Relaxed structures from a DFT study of these cases:
- a Ge dangling bond (backed by two Ge and one O) with added H near the interface of Al2O3 on Ge(001)
- a Ge dangling bond (backed by two Ge and one O) near the interface of Al2O3 on Ge(001)

They can include metastable forms and reference structures, such as a clean host or a free molecule. Learned potentials proposed many of the starting structures, and made any amorphous part.

A periodic cell (Al52Ge96H5O90, net moment 1 μB), relaxed in r2SCAN:
243
Lattice="11.3521 0 0 0 11.3521 0 0.9681 0.4424 29.8057" pbc="T T T"
O 8.509 8.759 0.073
Ge 5.016 10.595 0.404
Ge 2.067 1.994 0.497
Ge 4.403 4.245 0.465
Ge 7.479 1.435 0.68
Ge 10.581 4.892 0.726
Ge 1.062 6.556 0.803
Ge 7.433 7.458 0.812
Ge 9.868 9.719 0.863
Ge 3.354 0.367 1.85
Ge 5.97 2.946 1.912
Ge 0.293 3.045 1.902
Ge 3.074 5.754 1.934
Ge 5.818 8.821 1.966
Ge 8.81 5.865 2.067
Ge 0.23 8.49 2.061
Ge 8.769 0.077 2.184
Ge 1.742 10.195 3.151
Ge 4.449 7.271 3.319
Ge 10.274 1.579 3.377
Ge 1.762 4.322 3.449
Ge 7.324 4.426 3.366
Ge 4.628 1.608 3.495
Ge 7.321 10.019 3.532
Ge 10.142 7.249 3.579
Ge 3.073 8.781 4.67
Ge 0.353 0.157 4.762
Ge 8.794 2.99 4.779
Ge 0.258 5.749 4.806
Ge 5.922 5.876 4.786
Ge 5.979 0.144 4.909
Ge 3.15 2.953 4.905
Ge 8.758 8.665 4.966
Ge 1.47 7.501 5.983
Ge 4.511 10.06 6.238
Ge 10.223 10.149 6.242
Ge 1.731 1.52 6.286
Ge 7.433 1.561 6.275
Ge 4.62 4.366 6.257
Ge 10.217 4.37 6.259
Ge 7.347 7.207 6.305
H 2.497 6.604 6.959
Ge 8.826 0.163 7.696
Ge 0.28 2.945 7.675
Ge 6.006 2.957 7.681
Ge 8.801 5.78 7.679
Ge 5.929 8.646 7.678
Ge 11.567 8.707 7.667
Ge 3.143 11.458 7.696
Ge 3.371 5.563 7.935
Ge 4.57 1.536 9.111
Ge 10.245 1.549 9.134
Ge 7.418 4.363 9.111
Ge 10.212 7.209 9.104
Ge 1.712 10.045 9.079
Ge 7.385 10.062 9.094
Ge 1.694 4.311 9.169
Ge 4.609 7.235 9.176
Ge 8.816 2.951 10.545
Ge 6.041 5.807 10.521
Ge 3.099 8.624 10.506
Ge 8.79 8.632 10.531
Ge 6.013 11.498 10.548
Ge 11.685 11.474 10.508
Ge 3.1 2.877 10.563
Ge 11.656 5.808 10.551
Ge 4.569 4.376 11.831
Ge 4.516 10.061 11.879
Ge 10.231 10.1 11.887
Ge 1.694 1.477 12.046
Ge 7.44 1.551 12.022
Ge 10.26 4.333 11.96
Ge 7.388 7.202 11.996
Ge 1.704 7.259 11.986
Ge 5.938 3.026 13.322
Ge 3.183 5.763 13.262
Ge 5.878 8.654 13.31
Ge 8.854 5.764 13.352
Ge 11.625 8.756 13.36
Ge 3.15 11.394 13.42
Ge 8.955 11.503 13.421
Ge 11.559 2.846 13.468
Ge 1.81 4.297 14.643
Ge 7.358 10.081 14.609
Ge 4.657 1.472 14.739
Ge 10.21 7.294 14.706
Ge 7.457 4.313 14.784
Ge 4.476 7.2 14.76
Ge 1.641 10.135 14.936
Ge 10.122 1.621 15.16
Ge 11.777 5.863 15.844
Ge 6.458 0.48 15.995
Ge 6.264 6.051 15.989
Ge 8.563 8.568 16.033
Ge 3.114 2.778 16.107
Ge 2.775 8.344 16.164
Ge 7.93 2.467 16.381
Ge 0.566 0.434 16.571
O 7.47 7.231 16.676
O 1.505 7.04 16.841
H 11.05 5.168 17.007
O 1.77 1.902 17.092
O 6.373 3.135 17.378
O 9.101 9.499 17.382
H 5.948 11.506 17.386
O 3.583 9.121 17.47
O 3.581 3.545 17.647
O 5.772 5.846 17.718
O 8.703 2.323 18.063
O 11.705 10.997 18.09
O 6.477 9.149 18.194
Al 5.244 4.222 18.396
Al 6.597 7.343 18.544
Al 1.84 3.141 18.573
Al 0.994 6.753 18.599
Al 4.784 9.174 18.689
O 1.683 5.081 18.818
Al 7.045 2.412 18.983
O 11.409 3.053 18.982
Al 8.344 9.368 18.988
O 5.768 1.283 19.227
O 1.269 8.325 19.196
O 10.75 6.203 19.334
O 8.137 7.571 19.39
Al 11.693 9.777 19.388
Al 9.864 2.216 19.537
O 5.057 7.675 19.576
O 6.607 3.957 19.73
O 4.362 4.772 19.828
O 10.058 9.161 19.837
O 4.452 10.394 19.924
Al 11.199 4.573 20.036
O 7.699 10.655 20.045
O 2.49 3.003 20.225
Al 6.016 11.295 20.221
Al 2.707 4.918 20.339
Al 9.782 7.431 20.327
O 8.101 1.885 20.351
O 10.256 0.692 20.553
O 9.765 3.735 20.683
O 1.353 10.698 20.697
Al 5.621 4.425 21.136
O 2.953 6.571 21.085
Al 3.091 10.477 21.085
O 1.057 4.961 21.29
Al 4.523 7.496 21.267
Al 8.539 11.663 21.35
Al 8.403 3.119 21.608
Al 11.612 0.441 21.652
O 5.65 6.124 21.7
O 11.166 7.379 21.72
O 8.772 6.973 21.815
Al 2.717 2.387 21.873
Al 1.394 6.612 21.929
O 3.444 0.652 22.017
O 3.506 8.991 22
O 6.26 11.524 21.995
O 4.564 3.298 22.062
O 6.24 8.514 22.107
O 0.958 1.897 22.322
O 7.258 4.211 22.341
Al 7.069 6.98 22.28
O 8.81 1.67 22.576
O 8.494 10.337 22.677
Al 4.902 0.604 23.065
Al 10.033 7.106 23.054
Al 6.754 9.869 23.111
O 11.261 10.891 23.155
O 2.569 3.252 23.495
O 1.718 6.707 23.592
Al 4.29 3.463 23.811
Al 3.843 9.071 23.756
O 5.103 10.379 23.869
Al 0.889 2.696 24.049
O 7.39 6.442 23.951
Al 9.749 10.252 23.976
Al 7.108 4.586 24.101
O 10.377 5.787 24.228
O 9.997 8.458 24.177
O 4.824 1.833 24.315
Al 8.857 1.836 24.288
O 10.285 2.896 24.432
O 4.434 7.601 24.372
O 5.3 4.775 24.521
O 7.367 2.763 24.582
O 2.578 10.02 24.636
Al 1.038 10.916 24.557
Al 12.124 5.926 24.723
O 7.134 9.122 24.836
O 9.017 11.571 25.002
O 1.309 1.236 25.053
O 0.866 4.241 25.18
Al 9.929 4.405 25.393
Al 4.899 6.347 25.426
Al 7.642 7.47 25.37
O 11.209 10.071 25.585
O 8.151 4.719 25.677
Al 10.716 8.261 25.94
Al 5.167 1.478 26.057
O 12.012 6.982 26.14
O 6.57 11.738 26.185
Al 7.296 3.249 26.339
Al 6.415 9.979 26.27
O 9.043 7.643 26.41
Al 3.239 10.148 26.361
O 3.717 0.58 26.455
O 6.334 6.888 26.462
O 2.76 3.097 26.646
O 3.765 5.886 26.705
Al 8.386 11.684 26.743
Al 2.119 1.442 26.758
O 5.644 2.991 26.822
O 8.498 2.153 26.936
Al 0.908 3.841 26.956
O 2.752 8.51 26.957
O 4.874 9.601 26.958
O 10.446 4.058 27.051
O 1.689 10.973 27.227
Al 2.138 6.836 27.263
O 7.909 9.967 27.325
Al 11.26 10.577 27.436
O 11.933 2.17 27.491
Al 3.466 4.353 27.591
O 9.979 11.748 27.582
O 10.71 8.911 27.659
Al 10.137 2.28 27.771
O 1.775 5.09 27.858
Al 8.978 8.674 27.943
Al 6.388 6.828 28.266
Al 3.875 8.618 28.429
O 6.262 5.191 28.867
O 7.986 7.471 28.884
H 5.548 10.543 28.857
O 2.613 1.372 28.979
O 2.534 7.334 28.967
Al 2.133 11.05 28.996
O 5.234 7.779 29.067
H 10.98 5.062 29.154
O 3.961 3.799 29.337
O 11.766 10.806 29.304
O 9.621 2.609 29.442
O 3.296 9.927 29.452
O 7.33 0.754 29.651

A periodic cell (Al52Ge96H5O90, charge +1), relaxed in r2SCAN:
243
Lattice="11.3521 0 0 0 11.3521 0 0.9681 0.4424 29.8057" pbc="T T T"
O 8.533 8.744 0.088
Ge 5.026 10.565 0.397
Ge 2.07 1.952 0.513
Ge 4.412 4.21 0.462
Ge 7.494 1.415 0.676
Ge 10.599 4.867 0.711
Ge 1.082 6.526 0.795
Ge 7.475 7.436 0.82
Ge 9.896 9.698 0.862
Ge 3.367 0.311 1.873
Ge 5.991 2.929 1.905
Ge 0.308 3.032 1.907
Ge 3.085 5.71 1.924
Ge 5.837 8.79 1.951
Ge 8.862 5.847 2.09
Ge 0.253 8.459 2.06
Ge 8.803 0.061 2.17
Ge 1.765 10.123 3.194
Ge 4.487 7.212 3.282
Ge 10.301 1.551 3.381
Ge 7.355 4.4 3.357
Ge 4.634 1.597 3.481
Ge 1.768 4.303 3.457
Ge 7.362 9.989 3.505
Ge 10.201 7.225 3.612
Ge 3.059 8.609 4.688
Ge 0.369 0.119 4.773
Ge 8.816 2.976 4.776
Ge 5.95 5.844 4.768
Ge 6.048 0.174 4.858
Ge 3.179 2.953 4.903
Ge 0.322 5.744 4.866
Ge 8.782 8.641 4.963
Ge 4.757 9.817 5.99
Ge 1.702 7.234 6.25
Ge 10.25 10.108 6.249
Ge 1.684 1.578 6.269
Ge 7.442 1.577 6.29
Ge 4.567 4.437 6.254
Ge 10.214 4.371 6.255
Ge 7.38 7.171 6.297
H 3.752 10.665 6.981
Ge 8.854 0.161 7.7
Ge 0.256 2.986 7.691
Ge 5.99 3.014 7.665
Ge 3.134 5.83 7.671
Ge 8.821 5.776 7.689
Ge 0.265 8.647 7.663
Ge 5.997 8.602 7.708
Ge 2.913 0.343 7.963
Ge 10.232 1.575 9.143
Ge 1.701 4.409 9.1
Ge 7.41 4.386 9.117
Ge 4.522 7.242 9.104
Ge 10.208 7.225 9.122
Ge 7.396 10.09 9.098
Ge 4.61 1.617 9.17
Ge 1.629 10.023 9.163
Ge 5.985 5.837 10.476
Ge 3.105 8.645 10.524
Ge 8.779 8.651 10.54
Ge 6.017 0.158 10.569
Ge 11.634 0.156 10.553
Ge 3.083 2.973 10.552
Ge 8.799 2.973 10.555
Ge 11.647 5.822 10.553
Ge 4.564 4.42 11.848
Ge 4.507 10.088 11.892
Ge 10.199 10.113 11.921
Ge 1.685 1.529 12.03
Ge 7.438 1.57 12.038
Ge 10.25 4.354 11.964
Ge 7.346 7.221 11.967
Ge 1.694 7.275 11.989
Ge 5.929 3.049 13.323
Ge 3.17 5.792 13.279
Ge 8.825 5.787 13.335
Ge 5.865 8.674 13.318
Ge 11.618 8.771 13.366
Ge 3.137 11.437 13.412
Ge 8.936 11.521 13.45
Ge 11.549 2.874 13.475
Ge 7.34 10.094 14.628
Ge 4.649 1.498 14.739
Ge 1.799 4.32 14.653
Ge 10.19 7.31 14.697
Ge 7.449 4.33 14.784
Ge 4.469 7.221 14.774
Ge 1.633 10.16 14.931
Ge 10.121 1.638 15.17
Ge 11.759 5.883 15.845
Ge 6.438 0.495 16.006
Ge 6.26 6.065 15.996
Ge 8.555 8.579 16.041
Ge 3.106 2.796 16.111
Ge 2.764 8.366 16.169
Ge 7.913 2.483 16.39
Ge 0.564 0.449 16.578
O 7.474 7.234 16.676
O 1.489 7.062 16.833
H 11.032 5.191 17.01
O 1.766 1.914 17.089
O 6.37 3.141 17.377
O 9.102 9.509 17.384
H 5.923 11.56 17.407
O 3.575 9.142 17.47
O 3.582 3.552 17.648
O 5.773 5.853 17.721
O 8.697 2.327 18.062
O 11.709 11 18.088
O 6.471 9.151 18.187
Al 5.242 4.229 18.403
Al 1.833 3.149 18.579
Al 0.992 6.757 18.604
Al 6.594 7.35 18.556
Al 4.78 9.179 18.691
O 1.685 5.086 18.812
Al 7.044 2.411 18.989
O 11.403 3.058 18.981
Al 8.351 9.37 18.994
O 5.774 1.271 19.215
O 1.274 8.328 19.194
O 10.748 6.206 19.335
O 8.136 7.576 19.393
Al 11.697 9.778 19.391
Al 9.862 2.216 19.542
O 5.054 7.678 19.577
O 6.601 3.954 19.73
O 4.36 4.775 19.832
O 10.061 9.161 19.838
O 4.451 10.395 19.928
Al 11.192 4.576 20.041
O 7.699 10.652 20.049
O 2.488 3.004 20.226
Al 6.016 11.291 20.225
Al 2.704 4.921 20.341
Al 9.782 7.432 20.334
O 8.1 1.885 20.353
O 10.255 0.69 20.553
O 9.761 3.734 20.687
O 1.353 10.697 20.697
Al 5.618 4.421 21.142
O 2.951 6.571 21.087
Al 3.091 10.474 21.09
O 1.055 4.962 21.288
Al 4.521 7.492 21.268
Al 8.539 11.658 21.355
Al 8.403 3.114 21.616
Al 11.61 0.437 21.654
O 5.649 6.121 21.701
O 11.164 7.376 21.724
O 8.771 6.966 21.82
Al 2.717 2.383 21.874
Al 1.394 6.611 21.933
O 3.443 0.648 22.022
O 3.509 8.986 22.002
O 6.259 11.521 21.997
O 4.562 3.291 22.063
O 6.24 8.508 22.115
O 0.956 1.892 22.323
O 7.255 4.201 22.348
Al 7.068 6.973 22.287
O 8.812 1.664 22.58
O 8.495 10.332 22.682
Al 4.902 0.598 23.069
Al 10.033 7.094 23.059
Al 6.756 9.864 23.116
O 11.26 10.88 23.154
O 2.569 3.245 23.498
O 1.719 6.7 23.596
Al 4.29 3.456 23.812
Al 3.85 9.06 23.755
O 5.107 10.373 23.876
Al 0.89 2.685 24.049
O 7.391 6.431 23.958
Al 9.749 10.241 23.979
Al 7.111 4.573 24.109
O 10.381 5.776 24.237
O 9.996 8.446 24.184
O 4.826 1.827 24.32
Al 8.86 1.825 24.291
O 10.288 2.884 24.443
O 4.441 7.595 24.385
O 5.305 4.764 24.526
O 7.37 2.749 24.596
O 2.582 10.002 24.637
Al 1.042 10.897 24.551
Al 12.13 5.912 24.727
O 7.139 9.115 24.844
O 1.312 1.218 25.047
O 9.02 11.561 25.01
O 0.872 4.227 25.188
Al 9.934 4.393 25.404
Al 4.91 6.335 25.43
Al 7.648 7.462 25.373
O 11.216 10.056 25.586
O 8.155 4.706 25.688
Al 10.725 8.242 25.943
Al 5.167 1.469 26.06
O 12.023 6.962 26.151
O 6.572 11.73 26.2
Al 6.42 9.97 26.277
Al 7.297 3.238 26.35
O 9.05 7.626 26.415
Al 3.246 10.127 26.358
O 3.722 0.56 26.455
O 6.344 6.881 26.473
O 2.77 3.071 26.641
Al 2.12 1.419 26.737
O 3.783 5.862 26.712
Al 8.389 11.675 26.75
O 5.636 2.988 26.833
O 8.495 2.143 26.961
Al 0.924 3.822 26.961
O 2.769 8.488 26.963
O 4.883 9.591 26.978
O 10.459 4.042 27.062
O 1.698 10.952 27.225
Al 2.16 6.809 27.264
O 7.912 9.954 27.337
Al 11.265 10.563 27.43
O 11.946 2.149 27.492
Al 3.499 4.313 27.584
O 9.985 11.735 27.587
O 10.716 8.897 27.662
Al 10.148 2.266 27.771
O 1.803 5.06 27.872
Al 8.984 8.656 27.938
Al 6.402 6.814 28.275
Al 3.896 8.604 28.431
H 5.545 10.536 28.845
O 6.262 5.173 28.868
O 8.011 7.447 28.901
O 2.622 1.342 28.997
O 2.558 7.313 28.969
Al 2.146 11.022 28.987
H 10.977 5.031 29.148
O 5.257 7.772 29.085
O 11.781 10.786 29.304
O 3.978 3.743 29.357
O 9.642 2.592 29.452
O 3.306 9.903 29.469
O 7.334 0.737 29.664

A periodic cell (Al52Ge96H5O90, charge -1), relaxed in r2SCAN:
243
Lattice="11.3521 0 0 0 11.3521 0 0.9681 0.4424 29.8057" pbc="T T T"
O 8.519 8.767 0.067
Ge 4.423 4.257 0.448
Ge 5.042 10.61 0.408
Ge 2.103 2.023 0.479
Ge 7.491 1.443 0.681
Ge 10.589 4.899 0.742
Ge 1.07 6.563 0.807
Ge 7.44 7.466 0.819
Ge 9.88 9.725 0.868
Ge 3.354 0.372 1.827
Ge 0.306 3.034 1.883
Ge 5.974 2.952 1.907
Ge 3.085 5.752 1.928
Ge 5.828 8.83 1.973
Ge 8.812 5.871 2.071
Ge 0.24 8.497 2.071
Ge 8.779 0.083 2.188
Ge 1.755 10.206 3.156
Ge 4.454 7.273 3.317
Ge 10.287 1.587 3.378
Ge 1.763 4.319 3.439
Ge 7.327 4.429 3.366
Ge 4.628 1.609 3.485
Ge 7.329 10.027 3.539
Ge 10.146 7.257 3.581
Ge 3.062 8.77 4.662
Ge 0.357 0.156 4.762
Ge 8.792 2.984 4.77
Ge 0.262 5.754 4.801
Ge 5.923 5.875 4.789
Ge 5.976 0.148 4.906
Ge 3.152 2.954 4.901
Ge 8.765 8.672 4.973
Ge 1.49 7.49 5.989
Ge 4.505 10.053 6.229
Ge 1.732 1.522 6.288
Ge 7.435 1.565 6.274
Ge 4.618 4.367 6.263
Ge 10.215 4.368 6.25
Ge 7.349 7.21 6.307
Ge 10.234 10.155 6.25
H 2.499 6.584 6.968
Ge 8.817 0.155 7.692
Ge 0.275 2.943 7.677
Ge 5.993 2.947 7.677
Ge 8.796 5.772 7.679
Ge 5.921 8.642 7.68
Ge 11.566 8.691 7.657
Ge 3.139 11.451 7.696
Ge 3.361 5.549 7.938
Ge 4.564 1.532 9.114
Ge 10.237 1.54 9.134
Ge 7.404 4.356 9.109
Ge 10.209 7.203 9.103
Ge 1.7 10.036 9.077
Ge 7.381 10.058 9.097
Ge 1.693 4.306 9.176
Ge 4.602 7.221 9.176
Ge 8.806 2.943 10.543
Ge 6.03 5.799 10.522
Ge 3.091 8.614 10.503
Ge 8.778 8.62 10.527
Ge 6.001 11.489 10.549
Ge 11.675 11.466 10.511
Ge 3.082 2.859 10.559
Ge 11.648 5.799 10.553
Ge 4.552 4.363 11.826
Ge 4.505 10.053 11.882
Ge 10.216 10.091 11.888
Ge 7.428 1.544 12.023
Ge 10.248 4.325 11.963
Ge 7.379 7.196 11.999
Ge 1.695 7.253 11.989
Ge 1.683 1.471 12.056
Ge 5.924 3.02 13.322
Ge 3.167 5.75 13.263
Ge 8.837 5.751 13.35
Ge 5.862 8.639 13.308
Ge 11.613 8.748 13.366
Ge 3.132 11.379 13.419
Ge 8.936 11.49 13.426
Ge 11.536 2.832 13.47
Ge 1.789 4.286 14.645
Ge 7.334 10.069 14.613
Ge 4.642 1.46 14.735
Ge 10.193 7.279 14.703
Ge 7.454 4.296 14.79
Ge 4.465 7.186 14.762
Ge 1.638 10.123 14.945
Ge 10.11 1.606 15.168
Ge 11.752 5.845 15.848
Ge 6.433 0.468 16
Ge 6.253 6.035 15.987
Ge 8.55 8.557 16.028
Ge 3.098 2.767 16.104
Ge 2.763 8.325 16.168
Ge 7.933 2.439 16.381
Ge 0.556 0.417 16.575
O 7.453 7.222 16.683
O 1.476 7.025 16.85
H 11.028 5.152 17.016
O 1.761 1.889 17.102
O 6.368 3.127 17.388
O 9.095 9.482 17.381
H 5.891 11.463 17.37
O 3.569 9.094 17.484
O 3.569 3.537 17.648
O 5.76 5.837 17.72
O 8.7 2.315 18.076
O 11.7 10.988 18.102
O 6.474 9.144 18.199
Al 5.239 4.212 18.394
Al 6.595 7.334 18.535
Al 1.839 3.132 18.572
Al 0.981 6.745 18.6
Al 4.78 9.166 18.69
O 1.673 5.074 18.828
Al 7.042 2.414 18.987
O 11.408 3.045 18.99
Al 8.336 9.362 18.985
O 5.759 1.295 19.248
O 1.26 8.311 19.214
O 10.741 6.195 19.34
O 8.131 7.564 19.392
Al 11.689 9.768 19.393
Al 9.861 2.212 19.539
O 5.058 7.669 19.579
O 6.613 3.962 19.735
O 4.36 4.765 19.829
O 10.051 9.157 19.839
O 4.452 10.391 19.923
Al 11.202 4.567 20.039
O 7.699 10.654 20.043
O 2.489 3 20.229
Al 6.016 11.294 20.218
Al 2.705 4.914 20.341
Al 9.776 7.427 20.325
O 8.096 1.884 20.359
O 10.254 0.691 20.56
O 9.766 3.732 20.688
O 1.353 10.695 20.701
Al 5.622 4.426 21.135
O 2.955 6.566 21.088
Al 3.092 10.476 21.085
O 1.056 4.96 21.297
Al 4.522 7.494 21.268
Al 8.535 11.665 21.353
Al 8.401 3.119 21.611
Al 11.613 0.443 21.654
O 5.649 6.124 21.704
O 11.165 7.382 21.719
O 8.772 6.974 21.817
Al 2.723 2.387 21.875
Al 1.393 6.615 21.926
O 3.448 0.652 22.017
O 3.507 8.992 22
O 6.266 11.522 21.994
O 4.569 3.297 22.064
O 6.245 8.516 22.106
O 0.964 1.897 22.325
O 7.262 4.216 22.344
Al 7.069 6.981 22.28
O 8.81 1.671 22.581
O 8.499 10.34 22.678
Al 4.908 0.606 23.062
Al 10.034 7.113 23.053
Al 6.758 9.871 23.111
O 11.266 10.897 23.16
O 2.575 3.255 23.495
O 1.719 6.718 23.588
Al 4.296 3.466 23.812
Al 3.844 9.077 23.756
O 5.107 10.382 23.866
O 7.394 6.449 23.951
Al 9.754 10.259 23.977
Al 0.895 2.7 24.051
Al 7.112 4.592 24.102
O 10.379 5.795 24.225
O 10.001 8.465 24.176
O 4.834 1.836 24.311
Al 8.863 1.841 24.292
O 10.291 2.902 24.428
O 4.44 7.604 24.36
O 5.305 4.781 24.52
O 7.375 2.771 24.583
O 2.583 10.031 24.635
Al 1.043 10.928 24.564
Al 12.126 5.937 24.721
O 7.141 9.129 24.834
O 9.024 11.576 25.004
O 1.316 1.246 25.059
O 0.867 4.251 25.173
Al 9.935 4.411 25.388
Al 4.906 6.357 25.422
Al 7.652 7.478 25.371
O 11.215 10.079 25.587
O 8.158 4.728 25.674
Al 10.72 8.273 25.942
Al 5.179 1.483 26.055
O 12.014 6.995 26.134
O 6.581 0.392 26.182
Al 7.307 3.258 26.341
Al 6.426 9.986 26.272
O 9.051 7.655 26.412
Al 3.245 10.162 26.363
O 3.727 0.591 26.451
O 6.342 6.896 26.455
O 2.764 3.115 26.633
O 3.765 5.905 26.693
Al 8.396 11.691 26.747
Al 2.133 1.458 26.774
O 5.657 2.995 26.815
O 8.511 2.161 26.928
O 2.755 8.522 26.95
O 4.881 9.606 26.945
Al 0.91 3.853 26.951
O 10.45 4.068 27.044
O 1.699 10.987 27.228
Al 2.137 6.853 27.261
O 7.921 9.975 27.322
Al 11.274 10.587 27.446
O 11.94 2.185 27.491
Al 3.463 4.376 27.58
O 9.991 11.757 27.581
O 10.722 8.919 27.659
Al 10.146 2.29 27.774
O 1.773 5.108 27.843
Al 8.99 8.686 27.954
Al 6.402 6.835 28.263
Al 3.876 8.623 28.425
O 6.301 5.198 28.856
O 7.991 7.488 28.882
H 5.58 10.531 28.868
O 2.632 1.396 28.954
O 2.529 7.351 28.964
Al 2.147 11.074 29.002
O 5.232 7.774 29.05
H 10.994 5.089 29.162
O 3.982 3.837 29.293
O 11.779 10.819 29.305
O 9.629 2.62 29.439
O 3.31 9.943 29.435
O 7.359 0.758 29.632
